Relaxed crystal structures

Sc5S6 (C2/m), relaxed in r2SCAN+rVV10:
{"group": "C2/m", "cell": {"a": 6.34, "b": 10.961, "c": 6.326, "beta": 109.54}, "sites": [["Sc", "2a", 0, 0, 0], ["Sc", "4g", 0, 0.3366, 0], ["Sc", "4h", 0, 0.1655, 0.5], ["S", "4i", 0.2504, 0, 0.7464], ["S", "8j", 0.2498, 0.1668, 0.2493]]}

Sc2S (P4/nmm), relaxed in r2SCAN+rVV10:
{"group": "P4/nmm", "origin": 2, "cell": {"a": 3.642, "c": 9.237}, "sites": [["Sc", "2c", 0.25, 0.25, 0.096], ["Sc", "2c", 0.25, 0.25, 0.6466], ["S", "2c", 0.25, 0.25, 0.37]]}

Sc4S3 (Cmmm), relaxed in r2SCAN+rVV10:
{"group": "Cmmm", "cell": {"a": 7.209, "b": 10.162, "c": 3.627}, "sites": [["Sc", "4g", 0.249, 0, 0], ["Sc", "4j", 0, 0.2499, 0.5], ["S", "2c", 0.5, 0, 0.5], ["S", "4e", 0.25, 0.25, 0]]}

Sc5S2 (C2/c), relaxed in r2SCAN+rVV10:
{"group": "C2/c", "cell": {"a": 14.881, "b": 6.046, "c": 6.303, "beta": 97.8}, "sites": [["Sc", "4e", 0, 0.0965, 0.25], ["Sc", "8f", 0.0985, 0.4404, 0.9185], ["Sc", "8f", 0.2203, 0.1226, 0.2883], ["S", "8f", 0.1153, 0.1764, 0.5951]]}

Sc4S (R-3m), relaxed in r2SCAN+rVV10:
{"group": "R-3m", "cell": {"a": 3.428, "c": 33.372}, "sites": [["Sc", "6c", 0, 0, 0.2056], ["Sc", "6c", 0, 0, 0.3812], ["S", "3a", 0, 0, 0]]}

Sc3S2 (P63mc), relaxed in r2SCAN+rVV10:
{"group": "P6_3mc", "cell": {"a": 3.576, "c": 17.484}, "sites": [["Sc", "2b", "1/3", "2/3", 0.0734], ["Sc", "2b", "1/3", "2/3", 0.7488], ["Sc", "2a", 0, 0, 0.4264], ["S", "2a", 0, 0, 0.1616], ["S", "2b", "1/3", "2/3", 0.3377]]}
